Relaxed structures: Pm-3m BaSnO3(100) on Cmcm Sr2Ta2O7(010)

4 cells of BaSnO3(100) on 3 of Sr2Ta2O7(010), with [011] along [001]; the film is strained by +1.7% and −2.4% in the plane and +0.4% along its normal. The learned potential PET-MAD placed the film on the substrate, for up to three pairs of terminations. DFT then relaxed up to 6 Å on each side of the interface, with the rest of the substrate held and the rest of the film rigid, and the same atoms of each slab alone.

The interface (20 Ba, 144 O, 20 Sn, 24 Sr and 24 Ta atoms), relaxed in r2SCAN+rVV10:
232
Lattice="0 5.6893 0 -11.8646 0 0 0 0 60.48" pbc="T T F"
O -9.886 2.858 7.376
O -5.931 2.858 7.376
O -1.976 2.858 7.376
O -9.887 5.657 7.388
O -5.932 5.657 7.388
O -1.977 5.657 7.388
Sr -7.91 4.257 7.881
Sr -3.955 4.257 7.881
Sr 0 4.257 7.881
Ta -9.885 1.418 8.495
Ta -5.931 1.418 8.495
Ta -1.976 1.418 8.495
O -7.909 1.422 8.858
O -3.955 1.422 8.858
O 0 1.422 8.858
O -9.888 0.03 10.225
O -5.933 0.03 10.225
O -1.978 0.03 10.225
O -9.89 2.824 10.216
O -5.935 2.824 10.216
O -1.98 2.824 10.216
Ta -9.882 4.268 11.449
Ta -5.928 4.268 11.449
Ta -1.973 4.268 11.449
Sr -11.859 1.424 11.461
Sr -7.904 1.424 11.461
Sr -3.95 1.424 11.461
O -7.91 4.267 11.657
O -3.955 4.267 11.657
O 0 4.267 11.657
O -9.887 0 12.939
O -5.932 0 12.939
O -1.977 0 12.939
O -9.887 2.845 12.939
O -5.932 2.845 12.939
O -1.977 2.845 12.939
O -7.91 1.422 14.22
O -3.955 1.422 14.22
O 0 1.422 14.22
Ta -9.887 1.422 14.436
Ta -5.932 1.422 14.436
Ta -1.977 1.422 14.436
Sr -7.91 4.267 14.394
Sr -3.955 4.267 14.394
Sr 0 4.267 14.394
O -9.887 2.893 15.644
O -5.932 2.893 15.644
O -1.977 2.893 15.644
O -9.887 5.641 15.644
O -5.932 5.641 15.644
O -1.977 5.641 15.644
O -7.91 4.267 17.003
O -3.955 4.267 17.003
O 0 4.267 17.003
Ta -9.887 4.267 17.29
Ta -5.932 4.267 17.29
Ta -1.977 4.267 17.29
O -9.887 2.907 18.561
O -5.932 2.907 18.561
O -1.977 2.907 18.561
O -9.887 5.627 18.561
O -5.932 5.627 18.561
O -1.977 5.627 18.561
Sr -7.91 1.422 18.727
Sr -3.955 1.422 18.727
Sr 0 1.422 18.727
Sr -9.887 4.267 20.743
Sr -5.932 4.267 20.743
Sr -1.977 4.267 20.743
O -7.91 0.062 20.909
O -3.955 0.062 20.909
O 0 0.062 20.909
O -7.91 2.783 20.909
O -3.955 2.783 20.909
O 0 2.783 20.909
Ta -7.91 1.422 22.181
Ta -3.955 1.422 22.181
Ta 0 1.422 22.181
O -9.887 1.422 22.467
O -5.932 1.422 22.467
O -1.977 1.422 22.467
O -7.91 0.048 23.826
O -3.955 0.048 23.826
O 0 0.048 23.826
O -7.91 2.796 23.826
O -3.955 2.796 23.826
O 0 2.796 23.826
Ta -7.91 4.267 25.035
Ta -3.955 4.267 25.035
Ta 0 4.267 25.035
Sr -9.887 1.422 25.076
Sr -5.932 1.422 25.076
Sr -1.977 1.422 25.076
O -9.887 4.267 25.25
O -5.932 4.267 25.25
O -1.977 4.267 25.25
O -7.91 0 26.531
O -3.955 0 26.531
O 0 0 26.531
O -7.91 2.845 26.531
O -3.955 2.845 26.531
O 0 2.845 26.531
O -1.978 1.351 27.83
O -9.889 1.458 27.817
O -5.931 1.46 27.817
Ta -7.911 1.4 28.018
Ta -3.952 1.448 28.044
Ta -0.006 1.449 28.044
Sr -9.91 4.261 27.975
Sr -5.912 4.258 27.975
Sr -1.979 4.328 27.979
O -7.91 5.492 29.111
O -3.879 3 29.154
O -0.077 3.003 29.153
O -11.753 0.049 29.315
O -4.067 0.046 29.313
O -7.912 2.714 29.361
O -9.883 4.059 30.587
O -5.939 4.054 30.587
O -1.978 4.663 30.716
Ta -3.949 4.243 30.922
Ta -0.008 4.243 30.923
Ta -7.911 4.321 30.878
Sr -9.89 1.628 31.749
O -7.908 0.187 31.769
Sr -5.931 1.633 31.756
O -3.671 2.719 31.843
O -0.283 2.716 31.84
O -7.913 3.047 32.293
O -11.496 5.488 32.303
O -4.329 5.489 32.301
Sr -1.98 0.88 32.428
O -9.504 1.476 34.193
O -6.326 1.477 34.197
Sn -7.917 2.912 34.394
O -3.357 1.424 34.471
O -0.608 1.429 34.472
Sn -10.928 5.671 34.465
Sn -4.904 5.67 34.467
O -9.431 4.293 34.573
O -6.403 4.293 34.573
Sn -1.985 2.935 34.701
O -3.415 4.315 34.706
O -0.559 4.319 34.703
Ba -7.917 0.013 36.448
O -10.856 0.119 36.527
O -4.976 0.119 36.528
O -7.918 2.751 36.463
Ba -10.844 2.868 36.506
Ba -4.991 2.867 36.508
Ba -1.985 0.054 36.617
O -1.986 2.808 36.661
O -9.384 4.298 38.548
O -6.444 4.291 38.548
Sn -10.875 0.036 38.607
Sn -4.959 0.036 38.608
O -6.444 1.45 38.628
O -9.399 1.457 38.628
Sn -7.918 2.863 38.594
O -3.478 4.302 38.61
O -0.485 4.296 38.608
O -0.497 1.448 38.663
O -3.479 1.454 38.664
Sn -1.985 2.875 38.664
O -10.884 0.031 40.679
Ba -7.918 0.031 40.679
O -4.952 0.031 40.679
Ba -1.985 0.031 40.679
Ba -10.884 2.876 40.679
O -7.918 2.876 40.679
Ba -4.952 2.876 40.679
O -1.985 2.876 40.679
Sn -10.884 0.031 42.75
Sn -4.952 0.031 42.75
O -9.401 1.453 42.75
O -6.435 1.453 42.75
O -3.469 1.453 42.75
O -0.502 1.453 42.75
Sn -7.918 2.876 42.75
Sn -1.985 2.876 42.75
O -9.401 4.298 42.75
O -6.435 4.298 42.75
O -3.469 4.298 42.75
O -0.502 4.298 42.75
O -10.884 0.031 44.821
Ba -7.918 0.031 44.821
O -4.952 0.031 44.821
Ba -1.985 0.031 44.821
Ba -10.884 2.876 44.821
O -7.918 2.876 44.821
Ba -4.952 2.876 44.821
O -1.985 2.876 44.821
Sn -10.884 0.031 46.892
Sn -4.952 0.031 46.892
O -9.401 1.453 46.892
O -6.435 1.453 46.892
O -3.469 1.453 46.892
O -0.502 1.453 46.892
Sn -7.918 2.876 46.892
Sn -1.985 2.876 46.892
O -9.401 4.298 46.892
O -6.435 4.298 46.892
O -3.469 4.298 46.892
O -0.502 4.298 46.892
Ba -7.919 0.029 48.931
Ba -1.987 0.029 48.931
Ba -10.885 2.874 48.931
Ba -4.953 2.874 48.931
O -10.883 0.03 48.959
O -4.951 0.03 48.959
O -7.917 2.875 48.959
O -1.985 2.875 48.959
Sn -10.883 0.029 51.035
Sn -4.95 0.029 51.035
O -9.4 1.451 51.013
O -6.434 1.45 51.012
O -3.468 1.451 51.013
O -0.501 1.45 51.012
Sn -7.916 2.873 51.035
Sn -1.984 2.873 51.035
O -9.4 4.295 51.012
O -6.434 4.295 51.013
O -3.467 4.295 51.012
O -0.502 4.295 51.013
Ba -7.915 0.03 52.961
Ba -1.982 0.03 52.961
Ba -10.881 2.874 52.961
Ba -4.949 2.874 52.961
O -10.883 0.028 53.08
O -4.951 0.028 53.08
O -7.917 2.872 53.08
O -1.985 2.872 53.08

The strained slab of Pm-3m BaSnO3(100) alone (20 Ba, 60 O and 20 Sn atoms), relaxed in r2SCAN+rVV10:
100
Lattice="0 5.6893 0 -11.8646 0 0 0 0 32" pbc="T T F"
Sn -10.885 0.037 6.74
Sn -4.953 0.037 6.74
O -9.402 1.46 6.721
O -6.436 1.46 6.721
O -3.47 1.46 6.721
O -0.503 1.46 6.721
Sn -7.919 2.882 6.74
Sn -1.987 2.882 6.74
O -9.402 4.304 6.721
O -6.436 4.304 6.721
O -3.47 4.304 6.721
O -0.503 4.304 6.721
Ba -7.919 0.038 8.72
Ba -1.987 0.038 8.72
Ba -10.885 2.883 8.72
Ba -4.953 2.883 8.72
O -10.885 0.038 8.763
O -4.953 0.038 8.763
O -7.919 2.882 8.763
O -1.987 2.882 8.763
Sn -10.886 0.038 10.832
Sn -4.953 0.038 10.832
O -9.402 1.46 10.824
O -6.436 1.46 10.824
O -3.47 1.46 10.824
O -0.504 1.46 10.824
Sn -7.919 2.883 10.832
Sn -1.987 2.883 10.832
O -9.402 4.305 10.824
O -6.436 4.305 10.824
O -3.47 4.305 10.824
O -0.504 4.305 10.824
O -10.886 0.039 12.89
Ba -7.92 0.039 12.89
O -4.954 0.039 12.89
Ba -1.987 0.039 12.89
Ba -10.886 2.884 12.89
O -7.92 2.884 12.89
Ba -4.954 2.884 12.89
O -1.987 2.884 12.89
Sn -10.886 0.039 14.961
Sn -4.954 0.039 14.961
O -9.403 1.461 14.961
O -6.437 1.461 14.961
O -3.47 1.461 14.961
O -0.504 1.461 14.961
Sn -7.92 2.884 14.961
Sn -1.987 2.884 14.961
O -9.403 4.306 14.961
O -6.437 4.306 14.961
O -3.47 4.306 14.961
O -0.504 4.306 14.961
O -10.886 0.039 17.032
Ba -7.92 0.039 17.032
O -4.954 0.039 17.032
Ba -1.987 0.039 17.032
Ba -10.886 2.884 17.032
O -7.92 2.884 17.032
Ba -4.954 2.884 17.032
O -1.987 2.884 17.032
Sn -10.886 0.039 19.103
Sn -4.954 0.039 19.103
O -9.403 1.461 19.103
O -6.437 1.461 19.103
O -3.47 1.461 19.103
O -0.504 1.461 19.103
Sn -7.92 2.884 19.103
Sn -1.987 2.884 19.103
O -9.403 4.306 19.103
O -6.437 4.306 19.103
O -3.47 4.306 19.103
O -0.504 4.306 19.103
Ba -7.921 0.037 21.142
Ba -1.989 0.037 21.142
Ba -10.887 2.882 21.142
Ba -4.955 2.882 21.142
O -10.885 0.038 21.17
O -4.953 0.038 21.17
O -7.919 2.883 21.17
O -1.987 2.883 21.17
Sn -10.885 0.037 23.246
Sn -4.952 0.037 23.246
O -9.402 1.459 23.224
O -6.436 1.458 23.224
O -3.47 1.459 23.224
O -0.503 1.458 23.224
Sn -7.918 2.881 23.246
Sn -1.986 2.881 23.246
O -9.402 4.303 23.224
O -6.436 4.303 23.224
O -3.469 4.303 23.224
O -0.504 4.303 23.224
Ba -7.917 0.038 25.172
Ba -1.984 0.038 25.172
Ba -10.883 2.882 25.172
Ba -4.951 2.882 25.172
O -10.885 0.036 25.291
O -4.953 0.036 25.291
O -7.919 2.88 25.291
O -1.987 2.88 25.291

The interface (20 Ba, 144 O, 20 Sn, 24 Sr and 24 Ta atoms), relaxed in r2SCAN+rVV10:
232
Lattice="0 5.6893 0 -11.8646 0 0 0 0 60.48" pbc="T T F"
O -9.886 2.858 7.304
O -5.931 2.858 7.304
O -1.976 2.858 7.304
O -9.887 5.657 7.316
O -5.932 5.657 7.316
O -1.977 5.657 7.316
Sr -7.91 4.257 7.809
Sr -3.955 4.257 7.809
Sr 0 4.257 7.809
Ta -9.885 1.418 8.422
Ta -5.931 1.418 8.422
Ta -1.976 1.418 8.422
O -7.909 1.422 8.786
O -3.955 1.422 8.786
O 0 1.422 8.786
O -9.89 2.824 10.144
O -5.935 2.824 10.144
O -1.98 2.824 10.144
O -9.888 0.03 10.153
O -5.933 0.03 10.153
O -1.978 0.03 10.153
Sr -11.859 1.424 11.389
Sr -7.904 1.424 11.389
Sr -3.95 1.424 11.389
Ta -9.882 4.268 11.377
Ta -5.928 4.268 11.377
Ta -1.973 4.268 11.377
O -7.91 4.267 11.585
O -3.955 4.267 11.585
O 0 4.267 11.585
O -9.887 0 12.867
O -5.932 0 12.867
O -1.977 0 12.867
O -9.887 2.845 12.867
O -5.932 2.845 12.867
O -1.977 2.845 12.867
O -7.91 1.422 14.148
O -3.955 1.422 14.148
O 0 1.422 14.148
Sr -7.91 4.267 14.322
Sr -3.955 4.267 14.322
Sr 0 4.267 14.322
Ta -9.887 1.422 14.363
Ta -5.932 1.422 14.363
Ta -1.977 1.422 14.363
O -9.887 2.893 15.572
O -5.932 2.893 15.572
O -1.977 2.893 15.572
O -9.887 5.641 15.572
O -5.932 5.641 15.572
O -1.977 5.641 15.572
O -7.91 4.267 16.931
O -3.955 4.267 16.931
O 0 4.267 16.931
Ta -9.887 4.267 17.217
Ta -5.932 4.267 17.217
Ta -1.977 4.267 17.217
O -9.887 2.907 18.489
O -5.932 2.907 18.489
O -1.977 2.907 18.489
O -9.887 5.627 18.489
O -5.932 5.627 18.489
O -1.977 5.627 18.489
Sr -7.91 1.422 18.655
Sr -3.955 1.422 18.655
Sr 0 1.422 18.655
Sr -9.887 4.267 20.671
Sr -5.932 4.267 20.671
Sr -1.977 4.267 20.671
O -7.91 0.062 20.837
O -3.955 0.062 20.837
O 0 0.062 20.837
O -7.91 2.783 20.837
O -3.955 2.783 20.837
O 0 2.783 20.837
Ta -7.91 1.422 22.108
Ta -3.955 1.422 22.108
Ta 0 1.422 22.108
O -9.887 1.422 22.395
O -5.932 1.422 22.395
O -1.977 1.422 22.395
O -7.91 0.048 23.754
O -3.955 0.048 23.754
O 0 0.048 23.754
O -7.91 2.796 23.754
O -3.955 2.796 23.754
O 0 2.796 23.754
Sr -9.887 1.422 25.004
Sr -5.932 1.422 25.004
Sr -1.977 1.422 25.004
Ta -7.91 4.267 24.962
Ta -3.955 4.267 24.962
Ta 0 4.267 24.962
O -9.887 4.267 25.178
O -5.932 4.267 25.178
O -1.977 4.267 25.178
O -7.91 0 26.459
O -3.955 0 26.459
O 0 0 26.459
O -7.91 2.845 26.459
O -3.955 2.845 26.459
O 0 2.845 26.459
O -9.882 1.378 27.743
O -5.937 1.378 27.743
O -1.977 1.493 27.796
Ta -11.841 1.42 27.933
Ta -3.978 1.42 27.933
Sr -1.977 4.251 27.882
Ta -7.909 1.414 27.993
Sr -9.844 4.278 27.96
Sr -5.974 4.278 27.96
O -11.787 2.894 29.139
O -7.909 2.941 29.128
O -4.031 2.895 29.138
O -3.847 0.008 29.207
O -0.106 0.007 29.207
O -7.909 5.668 29.21
O -1.976 4.021 30.385
O -9.912 4.383 30.644
O -5.904 4.383 30.643
Sr -1.975 1.391 30.915
Ta -7.908 4.189 30.949
Ta -3.928 4.189 30.86
Ta -0.024 4.189 30.86
O -7.908 2.652 31.917
O -3.926 2.744 31.985
O -0.024 2.744 31.986
O -3.651 5.582 32.025
O -0.3 5.583 32.025
Sr -10.04 1.152 32.155
Sr -5.773 1.152 32.158
O -7.908 5.525 32.21
O -10.675 1.004 34.523
O -5.129 1.003 34.524
Ba -1.968 0.923 34.572
O -1.964 3.797 34.598
Ba -10.938 3.831 34.663
O -7.89 3.766 34.692
Ba -4.869 3.83 34.664
Ba -7.901 0.944 34.872
Sn -10.853 0.973 36.634
Sn -4.946 0.972 36.635
O -3.465 2.377 36.592
O -0.465 2.381 36.595
Sn -1.967 3.803 36.6
O -3.461 5.253 36.566
O -0.477 5.257 36.567
Sn -7.899 3.8 36.674
O -9.402 5.23 36.713
O -6.4 5.234 36.719
O -9.397 2.384 36.755
O -6.397 2.387 36.76
O -10.917 0.955 38.722
O -4.877 0.955 38.723
Ba -1.967 0.964 38.71
Ba -10.864 3.81 38.727
O -7.901 3.821 38.735
Ba -4.933 3.811 38.727
O -1.967 3.816 38.678
Ba -7.899 0.963 38.76
Sn -10.865 0.965 40.779
Sn -4.933 0.965 40.779
O -9.382 2.387 40.779
O -6.416 2.387 40.779
O -3.45 2.387 40.779
O -0.483 2.387 40.779
Sn -7.899 3.809 40.779
Sn -1.966 3.809 40.779
O -9.382 5.231 40.779
O -6.416 5.231 40.779
O -3.45 5.231 40.779
O -0.483 5.231 40.779
O -10.865 0.965 42.85
Ba -7.899 0.965 42.85
O -4.933 0.965 42.85
Ba -1.966 0.965 42.85
Ba -10.865 3.809 42.85
O -7.899 3.809 42.85
Ba -4.933 3.809 42.85
O -1.966 3.809 42.85
Sn -10.865 0.965 44.921
Sn -4.933 0.965 44.921
O -9.382 2.387 44.921
O -6.416 2.387 44.921
O -3.45 2.387 44.921
O -0.483 2.387 44.921
Sn -7.899 3.809 44.921
Sn -1.966 3.809 44.921
O -9.382 5.231 44.921
O -6.416 5.231 44.921
O -3.45 5.231 44.921
O -0.483 5.231 44.921
O -10.865 0.965 46.992
Ba -7.899 0.965 46.992
O -4.933 0.965 46.992
Ba -1.966 0.965 46.992
Ba -10.865 3.809 46.992
O -7.899 3.809 46.992
Ba -4.933 3.809 46.992
O -1.966 3.809 46.992
Sn -10.864 0.963 49.051
Sn -4.932 0.963 49.051
O -9.38 2.385 49.055
O -6.416 2.386 49.055
O -3.447 2.385 49.055
O -0.483 2.386 49.055
Sn -7.898 3.808 49.051
Sn -1.966 3.808 49.051
O -9.382 5.231 49.055
O -6.413 5.23 49.055
O -3.45 5.231 49.055
O -0.481 5.23 49.055
O -10.864 0.962 51.119
O -4.931 0.962 51.119
O -7.897 3.806 51.119
O -1.965 3.806 51.119
Ba -7.899 0.962 51.17
Ba -1.966 0.962 51.17
Ba -10.865 3.807 51.17
Ba -4.933 3.807 51.17
Sn -10.864 0.963 53.15
Sn -4.931 0.963 53.15
O -9.378 2.382 53.172
O -6.417 2.384 53.17
O -3.446 2.382 53.172
O -0.484 2.384 53.17
Sn -7.898 3.808 53.15
Sn -1.965 3.808 53.15
O -9.383 5.229 53.17
O -6.412 5.227 53.172
O -3.45 5.229 53.17
O -0.48 5.227 53.172

The strained slab of Pm-3m BaSnO3(100) alone (20 Ba, 60 O and 20 Sn atoms), relaxed in r2SCAN+rVV10:
100
Lattice="0 5.6893 0 -11.8646 0 0 0 0 32" pbc="T T F"
O -10.863 0.96 6.712
O -4.932 0.961 6.712
O -7.898 3.803 6.712
O -1.965 3.803 6.712
Ba -7.898 0.96 6.835
Ba -1.965 0.959 6.836
Ba -10.865 3.804 6.836
Ba -4.93 3.803 6.836
Sn -10.863 0.959 8.752
Sn -4.932 0.959 8.751
O -9.379 2.38 8.781
O -6.413 2.383 8.781
O -3.447 2.38 8.78
O -0.481 2.383 8.779
Sn -7.897 3.804 8.751
Sn -1.965 3.804 8.752
O -9.382 5.225 8.779
O -6.416 5.227 8.779
O -3.45 5.225 8.778
O -0.483 5.228 8.778
O -10.864 0.959 10.834
O -4.931 0.959 10.834
O -7.898 3.805 10.834
O -1.965 3.805 10.834
Ba -7.898 0.96 10.853
Ba -1.966 0.96 10.854
Ba -10.863 3.805 10.853
Ba -4.933 3.805 10.853
Sn -10.864 0.96 12.898
Sn -4.932 0.96 12.898
O -9.381 2.383 12.898
O -6.415 2.383 12.898
O -3.449 2.383 12.898
O -0.482 2.383 12.898
Sn -7.898 3.805 12.898
Sn -1.966 3.805 12.898
O -9.381 5.227 12.898
O -6.415 5.227 12.898
O -3.449 5.227 12.898
O -0.482 5.227 12.898
O -10.864 0.96 14.968
Ba -7.898 0.96 14.968
O -4.932 0.96 14.968
Ba -1.966 0.96 14.968
Ba -10.864 3.805 14.968
O -7.898 3.805 14.968
Ba -4.932 3.805 14.968
O -1.966 3.805 14.968
Sn -10.864 0.96 17.039
Sn -4.932 0.96 17.039
O -9.381 2.383 17.039
O -6.415 2.383 17.039
O -3.449 2.383 17.039
O -0.482 2.383 17.039
Sn -7.898 3.805 17.039
Sn -1.966 3.805 17.039
O -9.381 5.227 17.039
O -6.415 5.227 17.039
O -3.449 5.227 17.039
O -0.482 5.227 17.039
O -10.864 0.96 19.11
Ba -7.898 0.96 19.11
O -4.932 0.96 19.11
Ba -1.966 0.96 19.11
Ba -10.864 3.805 19.11
O -7.898 3.805 19.11
Ba -4.932 3.805 19.11
O -1.966 3.805 19.11
Sn -10.863 0.959 21.17
Sn -4.931 0.959 21.17
O -9.379 2.381 21.174
O -6.415 2.382 21.174
O -3.446 2.381 21.174
O -0.483 2.382 21.174
Sn -7.897 3.804 21.17
Sn -1.965 3.804 21.17
O -9.381 5.226 21.174
O -6.413 5.226 21.174
O -3.449 5.226 21.174
O -0.48 5.226 21.174
O -10.863 0.957 23.237
O -4.93 0.957 23.237
O -7.896 3.802 23.237
O -1.964 3.802 23.237
Ba -7.898 0.958 23.288
Ba -1.966 0.958 23.288
Ba -10.864 3.803 23.288
Ba -4.932 3.803 23.288
Sn -10.863 0.959 25.269
Sn -4.931 0.959 25.269
O -9.377 2.378 25.291
O -6.416 2.38 25.288
O -3.445 2.378 25.291
O -0.483 2.38 25.288
Sn -7.897 3.804 25.269
Sn -1.964 3.804 25.269
O -9.382 5.224 25.288
O -6.411 5.223 25.291
O -3.45 5.224 25.288
O -0.479 5.223 25.291
